Relaxed structures from a DFT study of cyclo[CH2CH2CH2CHCH] adsorbed on Si-terminated NiSi2(111)

They can include metastable forms and reference structures, such as a clean host or a free molecule. Learned potentials proposed many of the starting structures, and made any amorphous part.

A slab (C5H8Ni36Si72), relaxed in rev-vdW-DF2 with the first 54 atoms held:
121
Lattice="11.5344 0 0 -5.7672 9.9891 0 0 0 27.5" pbc="T T F"
Si 0 2.22 6
Si 3.845 2.22 6
Si 7.69 2.22 6
Si -1.922 5.55 6
Si 1.922 5.55 6
Si 5.767 5.55 6
Si -3.845 8.879 6
Si 0 8.879 6
Si 3.845 8.879 6
Ni 1.922 1.11 6.785
Ni 5.767 1.11 6.785
Ni 9.612 1.11 6.785
Ni 0 4.44 6.785
Ni 3.845 4.44 6.785
Ni 7.69 4.44 6.785
Ni -1.922 7.769 6.785
Ni 1.922 7.769 6.785
Ni 5.767 7.769 6.785
Si 0 0 7.57
Si 3.845 0 7.57
Si 7.69 0 7.57
Si -1.922 3.33 7.57
Si 1.922 3.33 7.57
Si 5.767 3.33 7.57
Si -3.845 6.659 7.57
Si 0 6.659 7.57
Si 3.845 6.659 7.57
Si 1.922 1.11 9.139
Si 5.767 1.11 9.139
Si 9.612 1.11 9.139
Si 0 4.44 9.139
Si 3.845 4.44 9.139
Si 7.69 4.44 9.139
Si -1.922 7.769 9.139
Si 1.922 7.769 9.139
Si 5.767 7.769 9.139
Ni 0 0 9.924
Ni 3.845 0 9.924
Ni 7.69 0 9.924
Ni -1.922 3.33 9.924
Ni 1.922 3.33 9.924
Ni 5.767 3.33 9.924
Ni -3.845 6.659 9.924
Ni 0 6.659 9.924
Ni 3.845 6.659 9.924
Si 0 2.22 10.709
Si 3.845 2.22 10.709
Si 7.69 2.22 10.709
Si -1.922 5.55 10.709
Si 1.922 5.55 10.709
Si 5.767 5.55 10.709
Si -3.845 8.879 10.709
Si 0 8.879 10.709
Si 3.845 8.879 10.709
Si -1.883 3.322 12.275
Si 1.96 3.33 12.27
Si 5.801 3.31 12.268
Si -3.815 6.642 12.281
Si 0.026 6.644 12.279
Si 3.863 6.626 12.27
Si -5.731 9.968 12.277
Si -1.893 9.971 12.281
Si 1.949 9.958 12.275
Ni 0.059 2.223 13.042
Ni 3.872 8.826 13.042
Ni 3.883 2.213 13.052
Ni 7.723 2.2 13.052
Ni -1.889 5.529 13.065
Ni 1.937 5.54 13.102
Ni 5.791 5.519 13.052
Ni -3.814 8.861 13.065
Ni 0.034 8.859 13.065
Si 9.665 1.079 13.705
Si 1.971 1.096 13.849
Si 5.799 1.09 13.838
Si 7.722 4.421 13.839
Si 5.803 7.733 13.849
Si 0.021 4.42 13.907
Si 3.867 4.426 13.865
Si -1.885 7.747 13.868
Si 1.949 7.76 13.906
Si 0.092 2.208 15.445
Si 3.91 2.206 15.433
Si 7.784 2.165 15.43
Si 5.811 5.498 15.433
Si 3.9 8.804 15.444
Si -1.882 5.524 15.478
Si 1.922 5.548 15.495
Si -3.798 8.851 15.453
Si 0.041 8.856 15.478
Ni 9.769 1.018 15.909
Ni 5.834 1.095 16.129
Ni 7.735 4.388 16.13
Ni 2.017 1.092 16.156
Ni -0.004 4.398 16.238
Ni 3.858 4.431 16.172
Ni -1.884 7.746 16.173
Ni 5.83 7.695 16.156
Ni 1.955 7.791 16.237
Si 1.945 3.299 16.898
Si 5.803 3.308 16.866
Si -3.794 6.596 16.89
Si 0.032 6.64 16.947
Si 3.882 6.654 16.898
Si -5.701 9.95 16.857
Si -1.843 9.976 16.89
Si 7.846 0.127 16.964
Si 9.579 3.129 16.966
C 8.407 0.874 18.681
C 9.209 2.267 18.682
H 9.113 0.105 19.046
H 10.228 2.041 19.049
H 6.368 1.441 19.236
H 7.694 3.745 19.237
C 7.285 1.064 19.723
C 8.48 3.14 19.724
H 7.025 0.117 20.219
H 9.168 3.841 20.222
C 7.824 2.135 20.678
H 7.039 2.587 21.303
H 8.583 1.698 21.35

A slab (C5H8Ni36Si72), relaxed in rev-vdW-DF2 with the first 54 atoms held:
121
Lattice="11.5344 0 0 -5.7672 9.9891 0 0 0 27.5" pbc="T T F"
Si 0 2.22 6
Si 3.845 2.22 6
Si 7.69 2.22 6
Si -1.922 5.55 6
Si 1.922 5.55 6
Si 5.767 5.55 6
Si -3.845 8.879 6
Si 0 8.879 6
Si 3.845 8.879 6
Ni 1.922 1.11 6.785
Ni 5.767 1.11 6.785
Ni 9.612 1.11 6.785
Ni 0 4.44 6.785
Ni 3.845 4.44 6.785
Ni 7.69 4.44 6.785
Ni -1.922 7.769 6.785
Ni 1.922 7.769 6.785
Ni 5.767 7.769 6.785
Si 0 0 7.57
Si 3.845 0 7.57
Si 7.69 0 7.57
Si -1.922 3.33 7.57
Si 1.922 3.33 7.57
Si 5.767 3.33 7.57
Si -3.845 6.659 7.57
Si 0 6.659 7.57
Si 3.845 6.659 7.57
Si 1.922 1.11 9.139
Si 5.767 1.11 9.139
Si 9.612 1.11 9.139
Si 0 4.44 9.139
Si 3.845 4.44 9.139
Si 7.69 4.44 9.139
Si -1.922 7.769 9.139
Si 1.922 7.769 9.139
Si 5.767 7.769 9.139
Ni 0 0 9.924
Ni 3.845 0 9.924
Ni 7.69 0 9.924
Ni -1.922 3.33 9.924
Ni 1.922 3.33 9.924
Ni 5.767 3.33 9.924
Ni -3.845 6.659 9.924
Ni 0 6.659 9.924
Ni 3.845 6.659 9.924
Si 0 2.22 10.709
Si 3.845 2.22 10.709
Si 7.69 2.22 10.709
Si -1.922 5.55 10.709
Si 1.922 5.55 10.709
Si 5.767 5.55 10.709
Si -3.845 8.879 10.709
Si 0 8.879 10.709
Si 3.845 8.879 10.709
Si -1.903 3.313 12.275
Si 1.967 3.313 12.275
Si 5.798 3.3 12.28
Si 0.032 6.647 12.277
Si 3.899 6.634 12.27
Si 7.7 6.633 12.27
Si -5.736 9.97 12.268
Si -1.892 9.968 12.281
Si 1.956 9.969 12.282
Ni -1.919 5.542 13.038
Ni 1.989 5.542 13.039
Ni 0.034 2.196 13.051
Ni 3.875 2.198 13.067
Ni 7.727 2.2 13.07
Ni 5.803 5.5 13.107
Ni -3.826 8.851 13.052
Ni 0.033 8.859 13.061
Ni 3.893 8.852 13.053
Si 0.035 4.438 13.711
Si 1.958 1.081 13.834
Si 9.649 1.08 13.838
Si -1.898 7.755 13.849
Si 5.803 1.093 13.868
Si 3.873 4.402 13.912
Si 7.738 4.402 13.914
Si 5.803 7.727 13.867
Si 1.97 7.754 13.851
Si 0.056 2.231 15.425
Si -1.903 5.544 15.441
Si 2.014 5.544 15.441
Si -3.814 8.846 15.434
Si 0.057 8.849 15.447
Si 3.926 8.847 15.435
Si 3.893 2.176 15.481
Si 7.754 2.176 15.483
Si 5.822 5.454 15.503
Ni 0.055 4.53 15.917
Ni 1.956 1.076 16.121
Ni 9.691 1.077 16.125
Ni 5.823 1.067 16.171
Ni 3.857 4.362 16.249
Ni 7.789 4.362 16.249
Ni 5.824 7.686 16.176
Ni -1.895 7.769 16.155
Ni 2.008 7.769 16.157
Si 0.054 6.643 16.843
Si 5.822 3.277 16.949
Si -3.77 6.604 16.902
Si 3.88 6.604 16.901
Si -5.712 9.938 16.877
Si -1.896 9.975 16.886
Si 2.005 9.976 16.89
Si -1.662 3.303 16.974
Si 1.771 3.302 16.975
C -0.749 3.252 18.705
C 0.85 3.251 18.705
H -1.296 5.35 19.031
H 1.398 5.35 19.031
H -1.078 2.301 19.159
H 1.179 2.301 19.16
C -1.149 4.426 19.623
C 1.251 4.426 19.622
H 2.196 4.226 20.15
H -2.094 4.227 20.151
C 0.051 4.623 20.556
H 0.052 5.607 21.048
H 0.051 3.849 21.342

A slab (C5H8Ni36Si72), relaxed in rev-vdW-DF2 with the first 54 atoms held:
121
Lattice="11.5344 0 0 -5.7672 9.9891 0 0 0 27.5" pbc="T T F"
Si 0 2.22 6
Si 3.845 2.22 6
Si 7.69 2.22 6
Si -1.922 5.55 6
Si 1.922 5.55 6
Si 5.767 5.55 6
Si -3.845 8.879 6
Si 0 8.879 6
Si 3.845 8.879 6
Ni 1.922 1.11 6.785
Ni 5.767 1.11 6.785
Ni 9.612 1.11 6.785
Ni 0 4.44 6.785
Ni 3.845 4.44 6.785
Ni 7.69 4.44 6.785
Ni -1.922 7.769 6.785
Ni 1.922 7.769 6.785
Ni 5.767 7.769 6.785
Si 0 0 7.57
Si 3.845 0 7.57
Si 7.69 0 7.57
Si -1.922 3.33 7.57
Si 1.922 3.33 7.57
Si 5.767 3.33 7.57
Si -3.845 6.659 7.57
Si 0 6.659 7.57
Si 3.845 6.659 7.57
Si 1.922 1.11 9.139
Si 5.767 1.11 9.139
Si 9.612 1.11 9.139
Si 0 4.44 9.139
Si 3.845 4.44 9.139
Si 7.69 4.44 9.139
Si -1.922 7.769 9.139
Si 1.922 7.769 9.139
Si 5.767 7.769 9.139
Ni 0 0 9.924
Ni 3.845 0 9.924
Ni 7.69 0 9.924
Ni -1.922 3.33 9.924
Ni 1.922 3.33 9.924
Ni 5.767 3.33 9.924
Ni -3.845 6.659 9.924
Ni 0 6.659 9.924
Ni 3.845 6.659 9.924
Si 0 2.22 10.709
Si 3.845 2.22 10.709
Si 7.69 2.22 10.709
Si -1.922 5.55 10.709
Si 1.922 5.55 10.709
Si 5.767 5.55 10.709
Si -3.845 8.879 10.709
Si 0 8.879 10.709
Si 3.845 8.879 10.709
Si -1.898 3.322 12.274
Si 1.954 3.31 12.269
Si 5.794 3.33 12.27
Si -3.804 6.645 12.28
Si 0.035 6.642 12.281
Si 3.892 6.623 12.271
Si -5.729 9.957 12.275
Si -1.887 9.971 12.281
Si 1.951 9.967 12.277
Ni 7.699 2.22 13.04
Ni 3.886 8.823 13.042
Ni 0.036 2.2 13.052
Ni 3.877 2.212 13.052
Ni -1.886 5.528 13.068
Ni 1.966 5.519 13.053
Ni 5.826 5.539 13.104
Ni -3.809 8.861 13.065
Ni 0.038 8.861 13.066
Si 9.63 1.078 13.7
Si 1.963 1.089 13.838
Si 5.792 1.095 13.85
Si 0.041 4.42 13.843
Si 3.896 4.426 13.864
Si 7.747 4.417 13.911
Si -1.886 7.746 13.869
Si 1.959 7.734 13.852
Si 5.816 7.76 13.907
Si 0.014 2.161 15.427
Si 3.894 2.2 15.429
Si 7.71 2.209 15.445
Si 1.987 5.501 15.431
Si 3.903 8.8 15.446
Si -1.849 5.523 15.478
Si 5.879 5.546 15.499
Si 0.066 8.849 15.455
Si -3.773 8.854 15.475
Ni 9.564 1.015 15.902
Ni 1.965 1.094 16.131
Ni 0.065 4.382 16.138
Ni 5.784 1.091 16.157
Ni 3.942 4.428 16.172
Ni 7.81 4.398 16.243
Ni -1.847 7.746 16.174
Ni 1.972 7.691 16.16
Ni 5.85 7.791 16.241
Si 1.997 3.306 16.832
Si 5.855 3.297 16.901
Si -3.766 6.638 16.948
Si 0.056 6.591 16.898
Si 3.917 6.651 16.9
Si 1.963 9.947 16.857
Si -1.896 9.974 16.893
Si -0.051 0.131 16.971
Si -1.772 3.115 16.978
C 10.864 0.838 18.695
C 10.077 2.227 18.702
H 10.151 0.047 18.99
H 9.037 2.021 19.015
H 1.311 2.86 19.139
H 1.369 0.463 19.507
H -0.701 4.167 19.491
C 0.434 0.984 19.773
C -0.748 3.101 19.769
C 0.643 2.49 19.942
H 0.079 0.548 20.722
H -1.304 3.04 20.72
H 1.12 2.758 20.896
